Relaxed structures: P63/mmc Ti3Al(10-10) on Pm-3m HoRh(110)

3 cells of Ti3Al(10-10) on 5 of HoRh(110), with [0001] along [1-10]; the film is strained by +3.2% and −2.0% in the plane and +0.3% along its normal. The learned potential PET-MAD placed the film on the substrate, for up to three pairs of terminations. DFT then relaxed up to 6 Å on each side of the interface, with the rest of the substrate held and the rest of the film rigid, and the same atoms of each slab alone.

The interface (18 Al, 25 Ho, 25 Rh and 54 Ti atoms), relaxed in r2SCAN+rVV10:
122
Lattice="0 4.7719 0 -16.8712 0 0 0 0 38.4" pbc="T T F"
Ho -13.495 4.771 6.652
Ho -10.121 4.771 6.652
Ho -6.747 4.771 6.652
Ho -3.373 4.771 6.652
Ho 0.001 4.771 6.652
Rh -15.182 2.378 6.918
Rh -11.807 2.378 6.918
Rh -8.433 2.378 6.918
Rh -5.059 2.378 6.918
Rh -1.685 2.378 6.918
Ho -16.869 2.384 9.142
Ho -13.494 2.384 9.142
Ho -10.12 2.384 9.142
Ho -6.746 2.384 9.142
Ho -3.372 2.384 9.142
Rh -15.184 4.769 9.056
Rh -11.809 4.769 9.056
Rh -8.435 4.769 9.056
Rh -5.061 4.769 9.056
Rh -1.687 4.769 9.056
Ho -13.497 0 11.557
Ho -10.123 0 11.557
Ho -6.748 0 11.557
Ho -3.374 0 11.557
Ho 0 0 11.557
Rh -15.184 2.386 11.557
Rh -11.81 2.386 11.557
Rh -8.436 2.386 11.557
Rh -5.061 2.386 11.557
Rh -1.687 2.386 11.557
Rh -11.828 0 13.943
Rh -8.454 0 13.944
Rh -5.043 0 13.943
Rh -1.669 0 13.943
Ho -16.862 2.386 13.923
Ho -13.507 2.386 13.923
Ho -10.147 2.386 13.925
Ho -6.749 2.386 13.891
Ho -3.35 2.386 13.925
Rh -15.184 0 13.954
Rh -8.459 2.386 16.161
Rh -5.037 2.386 16.162
Rh -15.184 2.386 16.341
Rh -11.891 2.386 16.259
Rh -1.607 2.386 16.259
Ho -13.495 0 16.388
Ho -6.747 0 16.418
Ho -0.001 0 16.388
Ho -10.128 0 16.479
Ho -3.368 0 16.479
Ti -8.204 2.386 18.515
Ti -5.295 2.386 18.516
Ti -16.596 2.386 18.553
Ti -13.774 2.386 18.553
Ti -10.941 2.386 18.557
Ti -2.558 2.386 18.557
Al -12.338 0 19.344
Al -1.161 0 19.344
Ti -15.185 0 19.377
Ti -9.54 0 19.542
Al -6.75 0 19.462
Ti -3.959 0 19.541
Ti -12.36 2.386 20.94
Ti -6.749 2.386 20.948
Ti -1.139 2.386 20.94
Al -15.185 2.386 20.995
Al -9.552 2.386 21.038
Al -3.946 2.386 21.038
Ti -16.562 0.001 21.828
Ti -13.808 4.771 21.828
Ti -10.951 0.001 21.867
Ti -5.321 0.001 21.879
Ti -8.179 4.771 21.879
Ti -2.549 4.771 21.867
Ti -16.572 2.389 23.523
Ti -13.797 2.383 23.523
Ti -10.948 2.389 23.523
Ti -8.173 2.383 23.523
Ti -5.324 2.389 23.523
Ti -2.549 2.383 23.523
Ti -12.374 0.002 24.422
Ti -6.75 0.002 24.422
Ti -1.126 0.002 24.422
Al -15.185 4.771 24.353
Al -9.562 4.771 24.353
Al -3.938 4.771 24.353
Ti -15.183 2.386 25.949
Ti -9.56 2.386 25.949
Ti -3.936 2.386 25.949
Al -12.371 2.386 26.016
Al -6.747 2.386 26.016
Al -1.123 2.386 26.016
Ti -13.764 0.006 26.848
Ti -8.14 0.006 26.848
Ti -2.517 0.006 26.848
Ti -16.61 4.766 26.845
Ti -10.987 4.766 26.845
Ti -5.363 4.766 26.845
Ti -16.603 2.386 28.51
Ti -13.763 2.388 28.509
Ti -10.979 2.386 28.51
Ti -8.139 2.388 28.509
Ti -5.356 2.386 28.51
Ti -2.516 2.388 28.509
Al -12.373 0 29.301
Al -6.749 0 29.301
Al -1.125 0 29.301
Ti -15.184 0.004 29.44
Ti -9.56 0.004 29.44
Ti -3.936 0.004 29.44
Ti -12.371 2.38 30.872
Ti -6.747 2.38 30.872
Ti -1.124 2.38 30.872
Al -15.184 2.385 31.045
Al -9.56 2.385 31.045
Al -3.936 2.385 31.045
Ti -16.689 0 31.709
Ti -11.065 0 31.709
Ti -5.442 0 31.709
Ti -13.677 4.769 31.712
Ti -8.054 4.769 31.712
Ti -2.43 4.769 31.712

The strained slab of P63/mmc Ti3Al(10-10) alone (18 Al and 54 Ti atoms), relaxed in r2SCAN+rVV10:
72
Lattice="0 4.7719 0 -16.8712 0 0 0 0 26.88" pbc="T T F"
Ti -16.496 2.386 6.907
Ti -13.887 2.387 6.906
Ti -10.872 2.386 6.907
Ti -8.263 2.387 6.906
Ti -5.248 2.386 6.907
Ti -2.64 2.387 6.906
Al -12.379 0 7.542
Al -6.756 0 7.542
Al -1.132 0 7.542
Ti -15.191 0.001 7.77
Ti -9.567 0.001 7.77
Ti -3.944 0.001 7.77
Ti -12.38 2.388 9.155
Ti -6.756 2.388 9.155
Ti -1.132 2.388 9.155
Al -15.191 2.386 9.312
Al -9.567 2.386 9.312
Al -3.944 2.386 9.312
Ti -16.578 0.001 10.105
Ti -10.954 0.001 10.105
Ti -5.331 0.001 10.105
Ti -13.805 4.771 10.105
Ti -8.181 4.771 10.105
Ti -2.558 4.771 10.105
Ti -16.578 2.389 11.778
Ti -13.803 2.383 11.778
Ti -10.954 2.389 11.778
Ti -8.179 2.383 11.778
Ti -5.331 2.389 11.778
Ti -2.556 2.383 11.778
Al -15.192 4.771 12.608
Al -9.568 4.771 12.608
Al -3.944 4.771 12.608
Ti -12.38 0.002 12.676
Ti -6.756 0.002 12.676
Ti -1.133 0.002 12.676
Ti -15.19 2.386 14.204
Ti -9.566 2.386 14.204
Ti -3.942 2.386 14.204
Al -12.377 2.386 14.271
Al -6.753 2.386 14.271
Al -1.13 2.386 14.271
Ti -13.771 0.006 15.102
Ti -8.147 0.006 15.102
Ti -2.523 0.006 15.102
Ti -16.617 4.767 15.1
Ti -10.993 4.767 15.1
Ti -5.369 4.767 15.1
Ti -16.61 2.386 16.765
Ti -13.77 2.388 16.764
Ti -10.986 2.386 16.765
Ti -8.146 2.388 16.764
Ti -5.362 2.386 16.765
Ti -2.522 2.388 16.764
Al -12.379 0 17.556
Al -6.756 0 17.556
Al -1.132 0 17.556
Ti -15.19 0.004 17.694
Ti -9.567 0.004 17.694
Ti -3.943 0.004 17.694
Ti -12.378 2.381 19.126
Ti -6.754 2.381 19.126
Ti -1.13 2.381 19.126
Al -15.19 2.385 19.3
Al -9.566 2.385 19.3
Al -3.943 2.385 19.3
Ti -16.696 0 19.964
Ti -11.072 0 19.964
Ti -5.448 0 19.964
Ti -13.684 4.77 19.967
Ti -8.06 4.77 19.967
Ti -2.436 4.77 19.967

The interface (18 Al, 25 Ho, 25 Rh and 54 Ti atoms), relaxed in r2SCAN+rVV10:
122
Lattice="0 4.7719 0 -16.8712 0 0 0 0 38.4" pbc="T T F"
Ho -13.495 4.771 6.575
Ho -10.121 4.771 6.575
Ho -6.747 4.771 6.575
Ho -3.373 4.771 6.575
Ho 0.001 4.771 6.575
Rh -15.182 2.378 6.842
Rh -11.807 2.378 6.842
Rh -8.433 2.378 6.842
Rh -5.059 2.378 6.842
Rh -1.685 2.378 6.842
Rh -15.184 4.769 8.98
Rh -11.809 4.769 8.98
Rh -8.435 4.769 8.98
Rh -5.061 4.769 8.98
Rh -1.687 4.769 8.98
Ho -16.869 2.384 9.066
Ho -13.494 2.384 9.066
Ho -10.12 2.384 9.066
Ho -6.746 2.384 9.066
Ho -3.372 2.384 9.066
Ho -13.497 0 11.48
Ho -10.123 0 11.48
Ho -6.748 0 11.48
Ho -3.374 0 11.48
Ho 0 0 11.48
Rh -15.184 2.386 11.48
Rh -11.81 2.386 11.48
Rh -8.436 2.386 11.48
Rh -5.061 2.386 11.48
Rh -1.687 2.386 11.48
Rh -5.024 0.001 13.85
Ho -6.724 2.387 13.821
Ho -3.369 2.387 13.827
Ho -0.017 2.387 13.819
Rh -15.192 0.001 13.889
Rh -11.807 0.001 13.895
Rh -8.42 0.001 13.892
Rh -1.715 0.001 13.85
Ho -13.536 2.387 13.859
Ho -10.077 2.387 13.864
Rh -11.817 2.388 15.982
Ho -6.663 0.002 16.227
Ho -0.065 0.002 16.224
Rh -4.962 2.388 16.215
Rh -1.758 2.388 16.218
Ho -3.363 0.002 16.305
Rh -15.468 2.388 16.275
Rh -8.122 2.388 16.275
Ho -13.524 0.002 16.412
Ho -10.08 0.002 16.412
Ti -11.777 2.39 18.297
Ti -6.243 2.389 18.372
Al -3.348 2.389 18.368
Ti -0.446 2.389 18.369
Al -14.491 2.39 18.52
Al -9.066 2.39 18.527
Ti -4.815 0.004 19.218
Ti -1.879 0.003 19.213
Ti -15.872 0.004 19.262
Ti -7.684 0.004 19.274
Ti -13.118 0.003 19.483
Ti -10.435 0.004 19.487
Ti -15.946 2.39 20.936
Ti -7.61 2.389 20.939
Ti -4.732 2.39 20.884
Ti -1.952 2.389 20.884
Ti -13.168 2.389 20.955
Ti -10.385 2.39 20.961
Al -3.343 0.004 21.709
Al -14.595 0.004 21.794
Al -8.961 0.004 21.798
Ti -6.15 0.004 21.805
Ti -0.537 0.004 21.802
Ti -11.78 0.004 21.922
Ti -14.588 2.39 23.357
Al -11.775 2.39 23.424
Ti -8.964 2.39 23.357
Al -6.152 2.39 23.424
Ti -3.34 2.39 23.357
Al -0.528 2.39 23.424
Ti -13.169 0.01 24.255
Ti -7.545 0.01 24.255
Ti -1.921 0.01 24.255
Ti -16.015 4.77 24.253
Ti -10.391 4.77 24.253
Ti -4.767 4.77 24.253
Ti -16.013 2.387 25.917
Ti -13.164 2.393 25.917
Ti -10.389 2.387 25.917
Ti -7.541 2.393 25.917
Ti -4.765 2.387 25.917
Ti -1.917 2.393 25.917
Al -11.778 0.002 26.747
Al -6.154 0.002 26.747
Al -0.53 0.002 26.747
Ti -14.59 0.005 26.815
Ti -8.966 0.005 26.815
Ti -3.342 0.005 26.815
Ti -11.774 2.39 28.339
Ti -6.15 2.39 28.339
Ti -0.527 2.39 28.339
Al -14.588 2.39 28.396
Al -8.964 2.39 28.396
Al -3.34 2.39 28.396
Ti -16.007 0.004 29.249
Ti -13.176 0.005 29.244
Ti -10.383 0.004 29.249
Ti -7.552 0.005 29.244
Ti -4.759 0.004 29.249
Ti -1.928 0.005 29.244
Ti -15.963 2.388 30.855
Ti -13.191 2.395 30.85
Ti -10.339 2.388 30.855
Ti -7.567 2.395 30.85
Ti -4.715 2.388 30.855
Ti -1.943 2.395 30.85
Al -14.585 0.006 31.67
Ti -11.775 0.003 31.743
Al -8.962 0.006 31.67
Ti -6.151 0.003 31.743
Al -3.338 0.006 31.67
Ti -0.528 0.003 31.743

The strained slab of P63/mmc Ti3Al(10-10) alone (18 Al and 54 Ti atoms), relaxed in r2SCAN+rVV10:
72
Lattice="0 4.7719 0 -16.8712 0 0 0 0 26.88" pbc="T T F"
Ti -11.762 2.389 6.765
Ti -6.138 2.389 6.765
Ti -0.515 2.389 6.765
Al -14.575 2.39 6.864
Al -8.951 2.39 6.863
Al -3.327 2.39 6.863
Ti -15.989 0.005 7.661
Ti -13.158 0.004 7.664
Ti -10.365 0.005 7.661
Ti -7.534 0.004 7.664
Ti -4.742 0.005 7.661
Ti -1.911 0.004 7.664
Ti -15.99 2.393 9.314
Ti -13.161 2.391 9.315
Ti -10.367 2.393 9.314
Ti -7.538 2.391 9.314
Ti -4.743 2.393 9.314
Ti -1.914 2.391 9.314
Al -14.576 0.006 10.099
Al -8.953 0.006 10.099
Al -3.329 0.006 10.099
Ti -11.765 0.006 10.21
Ti -6.142 0.006 10.21
Ti -0.518 0.006 10.21
Ti -14.574 2.392 11.712
Ti -8.95 2.392 11.712
Ti -3.327 2.392 11.712
Al -11.762 2.392 11.779
Al -6.138 2.392 11.779
Al -0.514 2.392 11.779
Ti -16.001 0.001 12.608
Ti -13.155 0.012 12.61
Ti -10.377 0.001 12.608
Ti -7.531 0.012 12.61
Ti -4.754 0.001 12.608
Ti -1.908 0.012 12.61
Ti -15.999 2.389 14.272
Ti -13.151 2.395 14.272
Ti -10.376 2.389 14.272
Ti -7.527 2.395 14.272
Ti -4.752 2.389 14.272
Ti -1.903 2.395 14.272
Al -11.764 0.005 15.102
Al -6.141 0.005 15.102
Al -0.517 0.005 15.102
Ti -14.576 0.008 15.17
Ti -8.953 0.008 15.17
Ti -3.329 0.008 15.17
Ti -11.761 2.392 16.695
Ti -6.137 2.392 16.695
Ti -0.513 2.392 16.695
Al -14.574 2.393 16.751
Al -8.95 2.393 16.751
Al -3.326 2.393 16.751
Ti -15.993 0.006 17.604
Ti -13.162 0.007 17.599
Ti -10.37 0.006 17.604
Ti -7.538 0.007 17.599
Ti -4.746 0.006 17.604
Ti -1.915 0.007 17.599
Ti -15.949 2.39 19.21
Ti -13.177 2.397 19.206
Ti -10.325 2.39 19.21
Ti -7.554 2.397 19.206
Ti -4.702 2.39 19.21
Ti -1.93 2.397 19.206
Al -14.572 0.008 20.025
Al -8.948 0.008 20.025
Al -3.324 0.008 20.025
Ti -11.761 0.005 20.099
Ti -6.138 0.005 20.099
Ti -0.514 0.005 20.099
